Relaxed structures from a DFT study of one impact of a neutral 25 eV Ar atom on initially bare Cu(111), after adding 9.1 Cl per nm²; incident along the normal, on a line that passes 0.30 Å from Cu 0.5 Å below the top and 1.30 Å from Cu 2.5 Å below the top

They can include metastable forms, forms that only their symmetry keeps from distorting, and reference structures, such as a clean host or a free molecule. Many lattices were held, and may come from another functional. Learned potentials proposed many of the starting structures, and made any amorphous part.

A slab (18 Cl and 180 Cu atoms), relaxed in r2SCAN with the first 36 atoms held:
198
Lattice="13.0813 7.5525 0 -13.0813 7.5525 0 0 0 24.1" pbc="T T F"
Cu 0.727 1.259 2
Cu -1.453 2.518 2
Cu 2.907 2.518 2
Cu -3.634 3.776 2
Cu 0.727 3.776 2
Cu 5.087 3.776 2
Cu -5.814 5.035 2
Cu -1.453 5.035 2
Cu 2.907 5.035 2
Cu 7.267 5.035 2
Cu -7.994 6.294 2
Cu -3.634 6.294 2
Cu 0.727 6.294 2
Cu 5.087 6.294 2
Cu 9.448 6.294 2
Cu -10.174 7.553 2
Cu -5.814 7.553 2
Cu -1.453 7.553 2
Cu 2.907 7.553 2
Cu 7.267 7.553 2
Cu 11.628 7.553 2
Cu -7.994 8.811 2
Cu -3.634 8.811 2
Cu 0.727 8.811 2
Cu 5.087 8.811 2
Cu 9.448 8.811 2
Cu -5.814 10.07 2
Cu -1.453 10.07 2
Cu 2.907 10.07 2
Cu 7.267 10.07 2
Cu -3.634 11.329 2
Cu 0.727 11.329 2
Cu 5.087 11.329 2
Cu -1.453 12.588 2
Cu 2.907 12.588 2
Cu 0.727 13.846 2
Cu -0.727 1.262 4.049
Cu 1.448 2.517 4.047
Cu -2.914 5.029 4.047
Cu 5.805 5.027 4.048
Cu -9.445 6.292 4.048
Cu -5.09 6.285 4.045
Cu 3.631 6.285 4.047
Cu 7.997 6.291 4.048
Cu -11.634 7.548 4.029
Cu -2.902 7.55 4.025
Cu 5.813 7.55 4.026
Cu -9.443 8.802 4.046
Cu -5.087 8.817 4.045
Cu -0.719 8.803 4.049
Cu 3.633 8.817 4.047
Cu 7.998 8.805 4.047
Cu -2.912 10.07 4.048
Cu 5.808 10.072 4.05
Cu 1.444 12.582 4.046
Cu -0.73 13.839 4.049
Cu -2.909 2.514 4.056
Cu -5.094 3.764 4.057
Cu -0.734 3.781 4.057
Cu 3.629 3.764 4.057
Cu -7.268 5.032 4.058
Cu 1.452 5.031 4.057
Cu -0.72 6.292 4.05
Cu 1.463 7.549 4.056
Cu 10.183 7.55 4.055
Cu -7.259 7.55 4.059
Cu -7.268 10.067 4.053
Cu 1.452 10.067 4.052
Cu -5.095 11.334 4.058
Cu -0.734 11.317 4.055
Cu 3.628 11.335 4.057
Cu -2.909 12.584 4.059
Cu -4.359 7.548 6.048
Cu -2.17 1.263 6.096
Cu -0.013 2.536 6.088
Cu -2.197 3.775 6.097
Cu 2.166 3.764 6.104
Cu 6.519 3.773 6.094
Cu -8.716 5.045 6.103
Cu -4.379 5.005 6.089
Cu 0.005 5.042 6.103
Cu 4.341 5.006 6.093
Cu 8.717 5.042 6.105
Cu -6.53 6.278 6.105
Cu -2.183 6.291 6.054
Cu 2.186 6.274 6.099
Cu 6.533 6.288 6.053
Cu -8.698 7.542 6.092
Cu 0.029 7.542 6.093
Cu 4.359 7.548 6.051
Cu 8.748 7.543 6.09
Cu -10.904 8.8 6.053
Cu -6.528 8.817 6.097
Cu -2.181 8.8 6.053
Cu 2.189 8.817 6.093
Cu 6.535 8.8 6.055
Cu -8.718 10.044 6.095
Cu 0.003 10.049 6.095
Cu 8.717 10.047 6.095
Cu -4.372 10.09 6.094
Cu 4.346 10.091 6.095
Cu -2.197 11.32 6.103
Cu 2.164 11.327 6.095
Cu 6.52 11.32 6.101
Cu -0.02 12.557 6.087
Cu -2.173 13.827 6.102
Cu 2.173 13.84 6.053
Cu 0.002 15.099 6.058
Cu 0.714 1.27 8.077
Cu 2.905 2.504 8.128
Cu -1.452 5.034 8.124
Cu 7.26 5.021 8.128
Cu -3.651 6.266 8.075
Cu 5.069 6.269 8.079
Cu -10.161 7.537 8.08
Cu -5.819 7.544 8.128
Cu -1.429 7.539 8.076
Cu 2.903 7.545 8.123
Cu 7.288 7.538 8.076
Cu 11.63 7.533 8.123
Cu -3.644 8.819 8.078
Cu 5.071 8.825 8.077
Cu -1.456 10.054 8.125
Cu 7.251 10.062 8.123
Cu 2.898 12.576 8.126
Cu 0.706 13.811 8.077
Cu -1.476 2.545 8.183
Cu -3.661 3.731 8.182
Cu 5.063 3.73 8.189
Cu 0.704 3.801 8.212
Cu -5.842 4.992 8.211
Cu 2.883 4.991 8.214
Cu -7.964 6.284 8.214
Cu 0.773 6.279 8.216
Cu 9.487 6.277 8.212
Cu -7.959 8.8 8.188
Cu 0.765 8.799 8.188
Cu 9.485 8.799 8.183
Cu -5.838 10.093 8.19
Cu 2.883 10.097 8.191
Cu -3.656 11.348 8.215
Cu 0.699 11.282 8.185
Cu 5.061 11.364 8.218
Cu -1.485 12.534 8.212
Cu -11.643 7.537 10.036
Cu -2.905 7.536 10.036
Cu 5.813 7.546 10.036
Cu -0.692 1.24 10.106
Cu 1.456 2.467 10.121
Cu -2.925 5.06 10.106
Cu 5.79 5.078 10.115
Cu -9.499 6.286 10.128
Cu -5.056 6.307 10.118
Cu -0.774 6.291 10.126
Cu 3.655 6.316 10.125
Cu 7.955 6.297 10.121
Cu -9.489 8.753 10.115
Cu -5.036 8.788 10.115
Cu -0.763 8.764 10.113
Cu 3.675 8.787 10.112
Cu 7.962 8.767 10.108
Cu -2.896 10.014 10.129
Cu 5.821 10.015 10.126
Cu 1.432 12.617 10.112
Cu -0.706 13.864 10.123
Cu -5.104 3.758 10.305
Cu -0.731 3.775 10.311
Cu 3.619 3.759 10.3
Cu -7.261 7.534 10.305
Cu 1.455 7.535 10.305
Cu 10.179 7.533 10.308
Cu -5.092 11.329 10.304
Cu -0.741 11.313 10.305
Cu 3.633 11.323 10.316
Cu -2.914 2.505 10.446
Cu -7.271 5.018 10.531
Cu 1.445 5.027 10.533
Cu -7.271 10.06 10.464
Cu 1.447 10.057 10.453
Cu -2.908 12.574 10.534
Cl -1.661 1.049 12.076
Cl 0.815 3.202 12.103
Cl -2.272 4.323 12.079
Cl 6.45 4.323 12.078
Cl -5.375 5.383 12.098
Cl 3.344 5.381 12.101
Cl -8.527 6.488 12.1
Cl 0.191 6.489 12.104
Cl 8.912 6.487 12.103
Cl -6.022 8.599 12.078
Cl 2.697 8.6 12.078
Cl -9.161 9.707 12.075
Cl -0.441 9.708 12.079
Cl 8.283 9.707 12.078
Cl -3.552 10.756 12.104
Cl 5.174 10.754 12.107
Cl 2.089 11.874 12.081
Cl -1.015 12.936 12.103

A slab after an impact (18 Cl and 180 Cu atoms), relaxed in r2SCAN with the first 36 atoms held:
198
Lattice="13.0813 7.5525 0 -13.0813 7.5525 0 0 0 24.1" pbc="T T F"
Cu 0.727 1.259 2
Cu -1.453 2.518 2
Cu 2.907 2.518 2
Cu -3.634 3.776 2
Cu 0.727 3.776 2
Cu 5.087 3.776 2
Cu -5.814 5.035 2
Cu -1.453 5.035 2
Cu 2.907 5.035 2
Cu 7.267 5.035 2
Cu -7.994 6.294 2
Cu -3.634 6.294 2
Cu 0.727 6.294 2
Cu 5.087 6.294 2
Cu 9.448 6.294 2
Cu -10.174 7.553 2
Cu -5.814 7.553 2
Cu -1.453 7.553 2
Cu 2.907 7.553 2
Cu 7.267 7.553 2
Cu 11.628 7.553 2
Cu -7.994 8.811 2
Cu -3.634 8.811 2
Cu 0.727 8.811 2
Cu 5.087 8.811 2
Cu 9.448 8.811 2
Cu -5.814 10.07 2
Cu -1.453 10.07 2
Cu 2.907 10.07 2
Cu 7.267 10.07 2
Cu -3.634 11.329 2
Cu 0.727 11.329 2
Cu 5.087 11.329 2
Cu -1.453 12.588 2
Cu 2.907 12.588 2
Cu 0.727 13.846 2
Cu -0.728 1.267 4.047
Cu -2.907 2.52 4.047
Cu 1.448 2.519 4.044
Cu -2.912 5.035 4.041
Cu 5.804 5.026 4.042
Cu -9.446 6.296 4.041
Cu -5.09 6.287 4.04
Cu -0.714 6.296 4.047
Cu 3.631 6.285 4.042
Cu 7.995 6.292 4.039
Cu -11.637 7.554 4.026
Cu -7.259 7.552 4.049
Cu -2.9 7.552 4.024
Cu 5.815 7.553 4.023
Cu 10.182 7.554 4.046
Cu -9.444 8.805 4.041
Cu -5.088 8.819 4.037
Cu -0.713 8.803 4.043
Cu 3.634 8.819 4.037
Cu 7.997 8.812 4.039
Cu -7.268 10.068 4.05
Cu -2.908 10.072 4.038
Cu 1.454 10.068 4.045
Cu 5.81 10.08 4.04
Cu -5.095 11.336 4.048
Cu -0.73 11.322 4.048
Cu 3.63 11.339 4.047
Cu -2.908 12.588 4.049
Cu 1.445 12.588 4.039
Cu -0.73 13.845 4.046
Cu -5.093 3.771 4.051
Cu -0.732 3.785 4.052
Cu 3.629 3.764 4.052
Cu -7.268 5.036 4.053
Cu 1.454 5.033 4.055
Cu 1.466 7.55 4.054
Cu -10.907 6.298 6.044
Cu -2.175 6.296 6.046
Cu 6.532 6.291 6.042
Cu -4.356 7.552 6.039
Cu 4.36 7.552 6.04
Cu -10.905 8.807 6.047
Cu -2.172 8.807 6.042
Cu 6.536 8.813 6.04
Cu 0 0.005 6.053
Cu -2.171 1.273 6.082
Cu -0.013 2.545 6.08
Cu -2.195 3.784 6.087
Cu 2.167 3.77 6.096
Cu 6.523 3.778 6.079
Cu -4.376 5.014 6.078
Cu 0.008 5.049 6.098
Cu 4.341 5.008 6.081
Cu 8.722 5.049 6.082
Cu -8.718 5.051 6.086
Cu -6.53 6.282 6.09
Cu 2.189 6.279 6.093
Cu -8.696 7.548 6.078
Cu 0.035 7.549 6.087
Cu 8.744 7.55 6.071
Cu -6.527 8.819 6.08
Cu 2.194 8.822 6.08
Cu -8.718 10.049 6.083
Cu -4.368 10.093 6.068
Cu 0.007 10.055 6.081
Cu 4.349 10.097 6.072
Cu 8.722 10.057 6.08
Cu -2.193 11.325 6.084
Cu 2.165 11.337 6.077
Cu 6.525 11.329 6.085
Cu -0.017 12.568 6.075
Cu -2.172 13.837 6.085
Cu 0.715 1.287 8.069
Cu 2.906 2.514 8.115
Cu -1.449 5.043 8.119
Cu 7.261 5.036 8.101
Cu -3.639 6.277 8.061
Cu 5.066 6.276 8.062
Cu -10.158 7.549 8.068
Cu -1.428 7.548 8.071
Cu -5.807 7.551 8.106
Cu 2.904 7.55 8.11
Cu 7.285 7.551 8.055
Cu 11.63 7.557 8.106
Cu -3.633 8.829 8.055
Cu 5.074 8.83 8.058
Cu -1.449 10.065 8.107
Cu 7.261 10.072 8.104
Cu 2.905 12.591 8.109
Cu 0.71 13.831 8.065
Cu -1.477 2.559 8.175
Cu -3.656 3.744 8.172
Cu 5.065 3.736 8.171
Cu 0.704 3.816 8.202
Cu -5.836 5 8.195
Cu 2.883 4.997 8.207
Cu -7.954 6.292 8.193
Cu 0.774 6.293 8.214
Cu 9.488 6.292 8.185
Cu -7.953 8.806 8.168
Cu 0.773 8.811 8.176
Cu 9.485 8.814 8.165
Cu -5.83 10.102 8.157
Cu 2.886 10.107 8.161
Cu 0.706 11.296 8.167
Cu -3.653 11.364 8.177
Cu 5.066 11.368 8.185
Cu -1.477 12.553 8.183
Cu -11.635 7.558 10.033
Cu -2.905 7.554 10.039
Cu 5.809 7.554 10.028
Cu -0.681 1.254 10.093
Cu 1.467 2.485 10.108
Cu -2.923 5.078 10.094
Cu 5.794 5.088 10.089
Cu -9.494 6.304 10.104
Cu -5.051 6.326 10.098
Cu -0.769 6.306 10.124
Cu 3.656 6.326 10.111
Cu 7.949 6.312 10.094
Cu -9.476 8.775 10.094
Cu -5.034 8.807 10.084
Cu -0.759 8.777 10.099
Cu 3.672 8.802 10.087
Cu 7.959 8.776 10.086
Cu -2.897 10.034 10.091
Cu 5.822 10.026 10.095
Cu 1.433 12.634 10.095
Cu -0.701 13.881 10.098
Cu -5.101 3.769 10.283
Cu -0.726 3.787 10.284
Cu 3.627 3.773 10.287
Cu -7.254 7.55 10.272
Cu 1.459 7.55 10.295
Cu 10.184 7.55 10.274
Cu -5.091 11.35 10.26
Cu -0.74 11.326 10.267
Cu 3.635 11.339 10.269
Cu -2.909 2.516 10.444
Cu -7.259 10.077 10.446
Cu -7.267 5.036 10.479
Cu 1.45 5.041 10.537
Cu 1.448 10.07 10.46
Cu -2.91 12.593 10.454
Cl -1.651 1.054 12.061
Cl 0.819 3.219 12.088
Cl -2.261 4.326 12.06
Cl 6.455 4.331 12.052
Cl -5.363 5.394 12.072
Cl 3.355 5.394 12.092
Cl -8.512 6.499 12.071
Cl 0.197 6.505 12.101
Cl 8.926 6.498 12.065
Cl -6.012 8.611 12.052
Cl 2.71 8.612 12.063
Cl -9.148 9.72 12.06
Cl -0.438 9.725 12.062
Cl 8.29 9.717 12.055
Cl -3.546 10.78 12.061
Cl 5.186 10.776 12.07
Cl 2.094 11.886 12.057
Cl -1.011 12.942 12.066
